Relaxed structures from a DFT study of interstitial H next to interstitial H in BeO (P63mc)

They can include metastable forms and reference structures, such as a clean host or a free molecule. Learned potentials proposed many of the starting structures, and made any amorphous part.

A periodic cell (Be112H2O112, charge +2), relaxed in r2SCAN:
226
Lattice="-1.3454 -11.6516 4.3706 -9.4179 -6.9909 -4.3706 9.4179 2.3303 -8.7412" pbc="T T T"
O 0.002 -7.78 -11.427
O -1.355 -5.43 -11.429
O 1.349 -5.434 -11.438
O 2.692 -3.102 -11.447
Be -0.002 -6.218 -10.895
Be 1.346 -3.877 -10.911
O -1.346 -13.208 -9.271
O -0.003 -10.877 -9.271
O -1.349 -8.548 -9.266
O 1.347 -8.548 -9.263
O -2.698 -6.218 -9.269
O -0.002 -6.217 -9.265
O 2.694 -6.215 -9.269
O 1.344 -3.885 -9.268
O 4.041 -3.881 -9.277
O 5.393 -1.549 -9.282
Be -0.004 -3.125 -8.756
Be 2.698 -3.121 -8.757
Be -1.357 -14.746 -8.713
Be -0.002 -12.425 -8.736
Be -1.346 -10.101 -8.735
Be 1.339 -10.101 -8.735
Be -2.688 -7.771 -8.735
Be -0.001 -7.774 -8.732
Be 2.689 -7.769 -8.734
Be -4.035 -5.435 -8.739
Be -1.351 -5.446 -8.739
Be 1.347 -5.448 -8.739
Be 4.038 -5.436 -8.739
Be 5.388 -3.106 -8.743
Be 6.734 -0.775 -8.739
O -1.35 -14.756 -7.073
O -2.69 -12.43 -7.084
O 0 -12.43 -7.078
O 2.693 -12.428 -7.087
O -4.038 -10.099 -7.091
O -1.344 -10.101 -7.083
O 1.346 -10.102 -7.083
O 4.049 -10.1 -7.095
O -5.394 -7.775 -7.092
O -2.695 -7.771 -7.09
O 0 -7.771 -7.088
O 2.696 -7.773 -7.089
O 5.393 -7.773 -7.093
O -4.047 -5.442 -7.09
O -1.352 -5.449 -7.093
O 1.347 -5.447 -7.093
O 4.042 -5.444 -7.09
O 6.728 -5.436 -7.091
O -0.01 -3.124 -7.089
O 2.701 -3.126 -7.107
O 5.385 -3.107 -7.092
O 8.072 -3.106 -7.091
O 4.054 -0.774 -7.107
O 6.736 -0.774 -7.091
Be -4.039 -13.206 -6.56
Be -1.348 -13.201 -6.555
Be 1.349 -13.2 -6.555
Be -5.37 -10.888 -6.557
Be -2.691 -10.874 -6.56
Be 0.001 -10.873 -6.559
Be 2.695 -10.874 -6.561
Be -4.024 -8.549 -6.555
Be -1.344 -8.545 -6.558
Be 1.347 -8.545 -6.558
Be 4.039 -8.545 -6.556
Be -2.698 -6.223 -6.557
Be -0.002 -6.224 -6.559
Be 2.697 -6.224 -6.558
Be 5.386 -6.216 -6.554
Be -1.375 -3.913 -6.577
Be 1.36 -3.912 -6.579
Be 4.056 -3.904 -6.559
Be 6.731 -3.884 -6.554
Be 2.798 -1.617 -6.62
Be 5.405 -1.558 -6.56
Be -2.699 -15.527 -6.536
Be -5.38 -6.211 -6.545
Be 8.069 -1.563 -6.535
Be 6.719 0.773 -6.538
O 2.701 -1.557 -4.952
O -5.386 -15.538 -4.907
O -2.695 -15.535 -4.896
O -6.731 -13.204 -4.909
O -4.042 -13.205 -4.907
O -1.342 -13.201 -4.876
O 1.341 -13.199 -4.883
O -5.39 -10.873 -4.908
O -2.698 -10.873 -4.907
O 0 -10.883 -4.884
O 2.698 -10.872 -4.911
O 5.399 -10.867 -4.912
O 6.731 -8.553 -4.903
O -6.725 -8.548 -4.877
O -4.04 -8.543 -4.907
O -1.347 -8.542 -4.909
O 1.347 -8.543 -4.908
O 4.041 -8.545 -4.907
O -5.388 -6.215 -4.9
O -2.697 -6.218 -4.907
O 0 -6.215 -4.907
O 2.696 -6.219 -4.907
O 5.385 -6.215 -4.905
O -1.36 -3.902 -4.928
O 1.36 -3.899 -4.931
O 4.036 -3.883 -4.908
O 6.727 -3.886 -4.903
O 5.382 -1.554 -4.909
Be -6.726 -14.755 -4.373
Be -4.047 -14.761 -4.376
Be -5.391 -12.428 -4.376
Be -2.712 -12.42 -4.393
Be 0.002 -12.426 -4.42
Be 2.71 -12.42 -4.388
Be -4.045 -10.094 -4.376
Be -1.358 -10.085 -4.392
Be 1.359 -10.087 -4.39
Be 4.035 -10.093 -4.375
Be -5.364 -7.761 -4.35
Be -2.692 -7.768 -4.373
Be 0.001 -7.769 -4.376
Be 2.695 -7.769 -4.375
Be 5.375 -7.76 -4.369
Be -1.355 -5.462 -4.374
Be 1.355 -5.464 -4.375
Be -4.037 -5.437 -4.369
Be 4.039 -5.442 -4.373
Be 6.726 -5.435 -4.367
Be -0.001 -3.246 -4.444
Be 2.7 -3.122 -4.378
Be 5.387 -3.111 -4.371
Be 4.063 -0.772 -4.38
Be -6.727 -10.112 -4.345
Be 6.66 -10.055 -4.294
Be -8.015 -7.734 -4.306
Be -6.714 -5.421 -4.347
H 1.847 -0.478 -3.468
Be 0.033 -1.532 -3.136
O 0.016 -3.087 -2.785
O -8.086 -17.093 -2.719
O -6.732 -14.759 -2.722
O -4.047 -14.763 -2.726
O -8.076 -12.428 -2.719
O -5.394 -12.426 -2.727
O -2.712 -12.427 -2.723
O -6.732 -10.099 -2.71
O -4.045 -10.092 -2.727
O -1.358 -10.078 -2.739
O 1.356 -10.084 -2.737
O 4.038 -10.098 -2.723
O -5.382 -7.764 -2.713
O -2.693 -7.759 -2.722
O 0 -7.761 -2.722
O 2.693 -7.762 -2.723
O 5.382 -7.767 -2.72
O -4.034 -5.432 -2.721
O -1.341 -5.425 -2.724
O 1.346 -5.426 -2.724
O 4.037 -5.436 -2.723
O -2.68 -3.1 -2.73
O 2.692 -3.101 -2.723
O 1.394 -0.746 -2.654
O -0.021 -12.439 -2.575
Be -1.441 -13.258 -2.306
Be -0.003 -10.749 -2.25
Be -8.072 -15.519 -2.182
Be -5.394 -15.54 -2.187
Be -9.42 -13.202 -2.181
Be -6.737 -13.205 -2.186
Be -4.077 -13.215 -2.207
Be -8.067 -10.885 -2.16
Be -5.387 -10.874 -2.184
Be 2.702 -10.867 -2.194
Be -2.708 -10.848 -2.211
Be -6.719 -8.548 -2.166
Be -4.037 -8.536 -2.184
Be -1.353 -8.516 -2.19
Be 1.353 -8.52 -2.191
Be 4.036 -8.542 -2.187
Be -5.375 -6.211 -2.18
Be -2.692 -6.207 -2.186
Be 0.001 -6.208 -2.187
Be 2.693 -6.212 -2.188
Be -4.034 -3.884 -2.189
Be -1.349 -3.879 -2.193
Be 1.355 -3.884 -2.185
Be 2.774 -1.615 -2.107
H -0.15 -1.651 -1.305
Be 0.005 -12.425 -0.869
O -4.06 -13.207 -0.558
O -2.697 -10.853 -0.561
O 0.001 -10.863 -0.581
O -9.421 -17.859 -0.502
O -8.075 -15.536 -0.531
O -5.387 -15.536 -0.536
O -6.735 -13.206 -0.534
O -1.353 -13.208 -0.459
O -5.381 -10.874 -0.534
O 2.684 -10.877 -0.539
O -4.036 -8.538 -0.535
O -1.344 -8.544 -0.537
O 1.344 -8.542 -0.538
O -2.687 -6.21 -0.537
O 0 -6.212 -0.537
O -1.33 -3.875 -0.541
O 1.338 -3.877 -0.535
O -0.008 -1.56 -0.361
Be -2.813 -12.358 -0.074
Be -6.73 -14.756 0.002
Be -4.052 -14.766 -0.01
Be -5.408 -12.424 -0.002
Be -4.053 -10.076 -0.001
Be -1.354 -10.081 -0.006
Be 1.362 -10.075 -0.009
Be -2.692 -7.761 0
Be -0.001 -7.761 0.001
Be -1.346 -5.444 0.001
Be 1.346 -5.447 0.002
Be 0.003 -3.19 0.079
O -2.667 -12.423 1.585
O -1.339 -10.097 1.65
O -0.002 -7.767 1.652
Be -4.034 -13.21 2.176
Be -2.685 -10.865 2.187
Be -1.351 -8.524 2.19
Be -0.012 -10.769 2.268

A periodic cell (Be112H2O112), relaxed in r2SCAN:
226
Lattice="-1.3454 -11.6516 4.3706 -9.4179 -6.9909 -4.3706 9.4179 2.3303 -8.7412" pbc="T T T"
O -1.353 -5.433 -11.461
O 2.694 -3.096 -11.458
O -0.048 -7.796 -11.415
O 1.345 -5.383 -11.414
Be -0.029 -6.198 -10.894
Be 1.345 -3.853 -10.905
O -1.348 -13.201 -9.274
O -0.002 -10.875 -9.273
O -1.356 -8.551 -9.26
O 1.345 -8.55 -9.262
O -2.691 -6.216 -9.275
O -0.004 -6.212 -9.262
O 2.694 -6.212 -9.262
O 1.345 -3.871 -9.259
O 4.034 -3.883 -9.274
O 5.376 -1.554 -9.275
Be -1.353 -14.75 -8.738
Be -0.002 -12.427 -8.739
Be -1.35 -10.102 -8.734
Be 1.344 -10.104 -8.733
Be -2.696 -7.769 -8.735
Be -0.006 -7.772 -8.734
Be 2.696 -7.772 -8.734
Be -4.036 -5.439 -8.742
Be -1.351 -5.435 -8.733
Be 1.345 -5.431 -8.734
Be 4.04 -5.434 -8.733
Be 2.692 -3.102 -8.734
Be 5.38 -3.108 -8.74
Be 6.716 -0.776 -8.739
O -1.351 -14.748 -7.087
O -2.694 -12.425 -7.089
O -0.001 -12.426 -7.089
O 2.691 -12.426 -7.09
O -4.036 -10.097 -7.09
O -1.347 -10.1 -7.086
O 1.343 -10.1 -7.086
O 4.031 -10.099 -7.088
O -5.367 -7.759 -7.109
O -2.689 -7.766 -7.088
O -0.001 -7.769 -7.088
O 2.69 -7.768 -7.088
O 5.379 -7.764 -7.088
O -4.033 -5.435 -7.091
O -1.346 -5.437 -7.088
O 1.345 -5.437 -7.087
O 4.036 -5.436 -7.088
O 6.724 -5.441 -7.089
O -0.002 -3.106 -7.087
O 2.691 -3.106 -7.087
O 5.379 -3.109 -7.09
O 8.064 -3.117 -7.087
O 4.033 -0.777 -7.09
O 6.716 -0.779 -7.088
Be -2.694 -15.53 -6.555
Be -4.038 -13.204 -6.555
Be -1.349 -13.198 -6.553
Be 1.347 -13.199 -6.554
Be -5.382 -10.875 -6.561
Be -2.693 -10.874 -6.553
Be -0.002 -10.875 -6.552
Be 2.689 -10.874 -6.553
Be -4.033 -8.542 -6.558
Be -1.346 -8.545 -6.554
Be 1.345 -8.545 -6.554
Be 4.035 -8.545 -6.554
Be -5.378 -6.211 -6.559
Be -2.691 -6.213 -6.553
Be -0.001 -6.215 -6.555
Be 2.691 -6.215 -6.555
Be 5.38 -6.214 -6.553
Be -1.346 -3.884 -6.554
Be 1.345 -3.883 -6.555
Be 4.035 -3.883 -6.554
Be 6.722 -3.89 -6.554
Be 2.689 -1.553 -6.555
Be 5.375 -1.555 -6.556
Be 6.72 0.775 -6.555
Be 8.045 -1.57 -6.534
O -6.657 -8.503 -4.963
O -5.379 -15.54 -4.905
O -2.69 -15.536 -4.904
O -6.72 -13.222 -4.907
O -4.034 -13.208 -4.905
O -1.347 -13.202 -4.903
O 1.344 -13.202 -4.903
O -5.37 -10.882 -4.906
O -2.688 -10.875 -4.904
O -0.001 -10.875 -4.903
O 2.685 -10.874 -4.904
O 5.364 -10.874 -4.906
O -4.02 -8.543 -4.906
O -1.342 -8.545 -4.904
O 1.345 -8.545 -4.905
O 4.033 -8.543 -4.905
O 6.716 -8.53 -4.905
O -5.372 -6.199 -4.906
O -2.688 -6.212 -4.904
O -0.002 -6.217 -4.909
O 2.692 -6.216 -4.908
O 5.378 -6.21 -4.903
O -1.346 -3.885 -4.906
O 1.345 -3.885 -4.908
O 4.036 -3.884 -4.906
O 6.724 -3.885 -4.903
O 2.691 -1.552 -4.908
O 5.381 -1.555 -4.908
Be -6.725 -14.768 -4.371
Be -4.036 -14.761 -4.37
Be -1.348 -14.754 -4.364
Be -5.379 -12.438 -4.369
Be -2.691 -12.428 -4.369
Be -0.001 -12.427 -4.369
Be 2.687 -12.427 -4.369
Be -6.694 -10.118 -4.378
Be -4.027 -10.096 -4.368
Be -1.344 -10.098 -4.37
Be 1.343 -10.098 -4.37
Be 4.028 -10.097 -4.37
Be 6.701 -10.084 -4.382
Be -5.357 -7.753 -4.382
Be -2.683 -7.766 -4.37
Be 0.001 -7.769 -4.371
Be 2.689 -7.768 -4.371
Be 5.375 -7.762 -4.37
Be -8.073 -7.728 -4.378
Be -4.031 -5.431 -4.37
Be -1.344 -5.438 -4.371
Be 1.345 -5.444 -4.379
Be 4.033 -5.436 -4.371
Be 6.723 -5.436 -4.368
Be -2.69 -3.106 -4.37
Be -0.001 -3.108 -4.375
Be 2.69 -3.107 -4.375
Be 5.38 -3.107 -4.37
Be 4.039 -0.774 -4.378
H -8.073 -9.321 -4.175
H -8.073 -9.322 -3.473
O -8.072 -17.089 -2.72
O -6.726 -14.763 -2.719
O -4.035 -14.761 -2.721
O -8.074 -12.438 -2.72
O -5.376 -12.437 -2.718
O -2.69 -12.429 -2.719
O -0.001 -12.428 -2.719
O -6.681 -10.125 -2.673
O -4.026 -10.099 -2.717
O -1.343 -10.099 -2.72
O 1.344 -10.099 -2.72
O 4.033 -10.098 -2.72
O -5.375 -7.763 -2.72
O -2.688 -7.767 -2.719
O -0.001 -7.773 -2.721
O 2.691 -7.772 -2.721
O 5.378 -7.766 -2.719
O 1.345 -5.456 -2.739
O -4.034 -5.435 -2.718
O -1.345 -5.439 -2.72
O 4.034 -5.438 -2.72
O -2.692 -3.106 -2.72
O -0.004 -3.109 -2.729
O 2.693 -3.109 -2.729
O 1.344 -0.773 -2.729
Be -8.073 -15.537 -2.185
Be -5.38 -15.536 -2.185
Be -9.423 -13.211 -2.184
Be -6.724 -13.211 -2.185
Be -4.034 -13.211 -2.186
Be -1.346 -13.205 -2.184
Be -8.073 -10.908 -2.153
Be -5.356 -10.89 -2.164
Be -2.685 -10.875 -2.185
Be 0 -10.875 -2.186
Be 2.689 -10.874 -2.186
Be -6.7 -8.528 -2.153
Be -4.031 -8.545 -2.184
Be -1.345 -8.547 -2.185
Be 1.345 -8.547 -2.186
Be 4.035 -8.546 -2.185
Be -5.38 -6.208 -2.184
Be -2.69 -6.215 -2.185
Be -0.001 -6.221 -2.189
Be 2.69 -6.22 -2.189
Be -4.037 -3.882 -2.184
Be -1.347 -3.885 -2.191
Be 1.345 -3.904 -2.21
Be -0.018 -1.544 -2.21
Be 2.707 -1.543 -2.21
O 1.344 -3.966 -0.592
O -0.071 -1.513 -0.592
O -9.418 -17.851 -0.535
O -8.072 -15.531 -0.534
O -5.38 -15.531 -0.534
O -6.728 -13.205 -0.533
O -4.038 -13.208 -0.537
O -1.347 -13.204 -0.537
O -5.372 -10.881 -0.519
O -2.69 -10.873 -0.537
O 0 -10.874 -0.536
O 2.691 -10.873 -0.539
O -4.037 -8.545 -0.533
O -1.348 -8.549 -0.534
O 1.345 -8.549 -0.535
O -2.695 -6.218 -0.534
O -0.008 -6.231 -0.536
O -1.359 -3.892 -0.535
Be -8.067 -17.08 0.002
Be -6.726 -14.757 0.001
Be -5.38 -12.432 0.006
Be -2.696 -12.426 -0.007
Be -0.001 -12.427 -0.004
Be -4.033 -10.098 0.006
Be -1.346 -10.1 0
Be 1.346 -10.1 -0.001
Be -2.692 -7.771 0.001
Be -0.003 -7.777 0
Be 1.344 -5.467 -0.012
Be -1.35 -5.448 0.002
Be -0.035 -3.127 -0.007
O -2.707 -12.42 1.632
O -1.347 -10.099 1.651
O -0.002 -7.772 1.652
Be -4.041 -13.203 2.183
Be -2.695 -10.872 2.184
Be 0 -10.874 2.18
Be -1.348 -8.546 2.187

A periodic cell (Be112H2O112, charge -2), relaxed in r2SCAN:
226
Lattice="-1.3454 -11.6516 4.3706 -9.4179 -6.9909 -4.3706 9.4179 2.3303 -8.7412" pbc="T T T"
O 2.695 -3.1 -11.454
O -0.039 -7.792 -11.37
O -1.367 -5.427 -11.436
O 1.345 -5.393 -11.371
Be -0.006 -6.213 -10.904
Be 1.345 -3.87 -10.916
O -1.348 -13.203 -9.271
O -0.003 -10.878 -9.265
O -1.358 -8.555 -9.252
O -2.695 -6.221 -9.27
O 1.345 -3.868 -9.257
O 4.037 -3.879 -9.27
O 5.377 -1.552 -9.275
O 1.346 -8.553 -9.246
O -0.007 -6.212 -9.25
O 2.697 -6.212 -9.249
Be -1.335 -14.784 -8.748
Be -0.002 -12.436 -8.741
Be -1.349 -10.103 -8.733
Be 1.346 -10.103 -8.734
Be -2.699 -7.774 -8.731
Be -0.006 -7.772 -8.736
Be 2.698 -7.772 -8.736
Be -4.039 -5.446 -8.736
Be -1.351 -5.439 -8.737
Be 1.345 -5.432 -8.739
Be 4.041 -5.437 -8.738
Be 2.692 -3.103 -8.739
Be 5.389 -3.102 -8.744
Be 4.039 -0.775 -8.743
Be 6.754 -0.775 -8.748
O -1.351 -14.752 -7.084
O -2.691 -12.429 -7.089
O -0.002 -12.429 -7.087
O 2.686 -12.427 -7.088
O -4.016 -10.1 -7.094
O -1.341 -10.101 -7.084
O 1.343 -10.101 -7.083
O 4.026 -10.097 -7.086
O -5.358 -7.755 -7.112
O -2.684 -7.766 -7.087
O 0 -7.769 -7.084
O 2.69 -7.767 -7.084
O 5.376 -7.761 -7.086
O -4.029 -5.433 -7.091
O -1.347 -5.439 -7.093
O 1.345 -5.437 -7.091
O 4.039 -5.437 -7.093
O 6.724 -5.435 -7.088
O -0.005 -3.106 -7.097
O 2.695 -3.105 -7.097
O 5.386 -3.105 -7.096
O 8.07 -3.115 -7.083
O 4.035 -0.775 -7.097
O 6.719 -0.777 -7.085
Be -2.694 -15.534 -6.552
Be -4.043 -13.205 -6.552
Be -1.351 -13.207 -6.559
Be 1.346 -13.207 -6.559
Be -2.694 -10.872 -6.552
Be -0.001 -10.877 -6.554
Be 2.692 -10.875 -6.554
Be -4.057 -8.538 -6.557
Be -1.347 -8.544 -6.554
Be 1.346 -8.543 -6.554
Be 4.038 -8.545 -6.553
Be -5.386 -6.236 -6.558
Be -2.693 -6.216 -6.553
Be 0 -6.212 -6.553
Be 2.691 -6.211 -6.553
Be 5.382 -6.215 -6.553
Be -1.354 -3.887 -6.565
Be 1.345 -3.883 -6.559
Be 4.044 -3.885 -6.565
Be 6.73 -3.884 -6.557
Be 2.691 -1.551 -6.56
Be 5.381 -1.551 -6.556
Be 6.722 0.774 -6.551
Be -5.376 -10.878 -6.547
Be 8.059 -1.562 -6.542
O -5.376 -15.549 -4.905
O -2.692 -15.533 -4.899
O -6.71 -13.252 -4.902
O -4.035 -13.207 -4.905
O -1.348 -13.202 -4.907
O 1.344 -13.201 -4.907
O -5.38 -10.876 -4.906
O -2.689 -10.875 -4.905
O -0.003 -10.874 -4.906
O 2.676 -10.873 -4.906
O 5.332 -10.867 -4.901
O -3.989 -8.538 -4.901
O -1.333 -8.544 -4.905
O 1.345 -8.542 -4.906
O 4.026 -8.539 -4.902
O 6.695 -8.508 -4.9
O -6.551 -8.443 -4.916
O -5.351 -6.177 -4.901
O -2.684 -6.212 -4.904
O -0.002 -6.214 -4.911
O 2.694 -6.212 -4.911
O 5.377 -6.205 -4.905
O -1.364 -3.894 -4.936
O 1.345 -3.885 -4.932
O 4.055 -3.892 -4.937
O 6.73 -3.887 -4.904
O 2.692 -1.551 -4.933
O 5.381 -1.558 -4.911
Be -6.719 -14.775 -4.369
Be -4.041 -14.755 -4.373
Be -1.348 -14.754 -4.368
Be -5.398 -12.406 -4.377
Be -2.699 -12.424 -4.374
Be -0.003 -12.427 -4.374
Be -4.065 -10.096 -4.377
Be -1.353 -10.097 -4.373
Be 1.34 -10.095 -4.372
Be 4.018 -10.097 -4.37
Be 6.659 -10.06 -4.366
Be -2.675 -7.768 -4.369
Be 0.004 -7.762 -4.367
Be 2.688 -7.76 -4.367
Be 5.373 -7.753 -4.369
Be -5.315 -7.729 -4.367
Be -6.739 -5.462 -4.378
Be -4.028 -5.422 -4.369
Be -1.344 -5.434 -4.367
Be 1.345 -5.427 -4.35
Be 4.034 -5.431 -4.368
Be 6.727 -5.44 -4.369
Be -2.688 -3.104 -4.367
Be -0.017 -3.115 -4.398
Be 2.707 -3.115 -4.398
Be 5.381 -3.109 -4.368
Be 4.028 -0.783 -4.35
Be -6.912 -9.993 -4.313
Be -8.073 -7.982 -4.313
H -8.073 -9.322 -3.88
O -0.091 -3.159 -2.816
O 2.781 -3.159 -2.817
O 1.344 -0.673 -2.816
O -8.064 -17.074 -2.722
O -6.723 -14.764 -2.714
O -4.04 -14.758 -2.727
O -8.072 -12.453 -2.694
O -5.379 -12.435 -2.714
O -2.694 -12.427 -2.727
O -0.002 -12.426 -2.732
O -4.029 -10.098 -2.714
O -1.348 -10.097 -2.729
O 1.345 -10.097 -2.729
O 4.027 -10.098 -2.717
O -5.361 -7.756 -2.695
O -2.685 -7.77 -2.715
O 0 -7.777 -2.722
O 2.691 -7.776 -2.722
O 5.376 -7.767 -2.715
O -1.354 -5.454 -2.722
O 1.345 -5.465 -2.742
O 4.046 -5.452 -2.723
O -4.032 -5.432 -2.714
O -2.71 -3.107 -2.722
O -6.689 -10.121 -2.629
Be -8.07 -15.54 -2.18
Be -5.382 -15.539 -2.184
Be -9.419 -13.21 -2.18
Be -6.724 -13.209 -2.179
Be -4.038 -13.206 -2.186
Be -1.35 -13.202 -2.19
Be -8.072 -10.882 -2.161
Be -5.368 -10.883 -2.171
Be -2.692 -10.874 -2.186
Be -0.002 -10.867 -2.197
Be 2.687 -10.875 -2.183
Be -6.722 -8.543 -2.163
Be -4.032 -8.546 -2.18
Be -1.343 -8.544 -2.184
Be 1.345 -8.542 -2.185
Be 4.032 -8.545 -2.184
Be -5.378 -6.211 -2.182
Be -2.685 -6.215 -2.181
Be 0.017 -6.2 -2.187
Be 2.674 -6.2 -2.188
Be -4.034 -3.879 -2.181
Be -1.352 -3.888 -2.176
Be 1.345 -3.7 -2.124
Be 0.159 -1.646 -2.123
Be 2.531 -1.646 -2.123
H 1.345 -2.331 -1.582
O -1.349 -13.203 -0.562
O -0.001 -10.854 -0.568
O -9.419 -17.863 -0.535
O -8.073 -15.532 -0.529
O -5.379 -15.526 -0.534
O -6.724 -13.207 -0.525
O -4.036 -13.208 -0.54
O -5.367 -10.883 -0.512
O -2.688 -10.874 -0.54
O 2.688 -10.875 -0.541
O -1.352 -8.553 -0.535
O 1.347 -8.553 -0.535
O -4.033 -8.547 -0.527
O -0.017 -6.261 -0.531
O -2.693 -6.217 -0.532
O 1.345 -4.088 -0.545
O -1.349 -3.886 -0.535
O -0.177 -1.453 -0.545
Be -6.728 -14.762 0.002
Be -5.374 -12.433 0.01
Be -2.684 -12.432 0.02
Be -0.001 -12.409 -0.028
Be -4.028 -10.103 0.01
Be -1.347 -10.103 0.003
Be 1.343 -10.102 0.003
Be -2.689 -7.766 0.002
Be -0.009 -7.784 0.002
Be 1.345 -5.517 0.004
Be -1.33 -5.416 -0.006
Be 0.184 -3.002 0.058
O -2.716 -12.414 1.63
O -1.356 -10.082 1.649
O -0.003 -7.775 1.657
Be -4.016 -13.198 2.185
Be -2.687 -10.897 2.185
Be -0.001 -10.868 2.195
Be -1.349 -8.549 2.191
